Relaxed surfaces of LaS (Fm-3m)

Miller indices refer to the conventional cell with roughly a = 5.8 Å. A slab's termination, or an adsorbate's site, needn't be the most stable one. Unless it was free, the lattice is the bulk crystal's, which may come from another functional.

A (100) slab (5 La and 5 S atoms), relaxed in r2SCAN:
10
Lattice="4.1637 0 0 0 4.1637 0 0 0 27.4168" pbc="T T F"
S 2.082 2.082 7.697
La 0 0 7.984
La 2.082 2.082 10.731
S 0 0 10.798
La 0 0 13.708
S 2.082 2.082 13.708
S 0 0 16.619
La 2.082 2.082 16.686
La 0 0 19.433
S 2.082 2.082 19.72
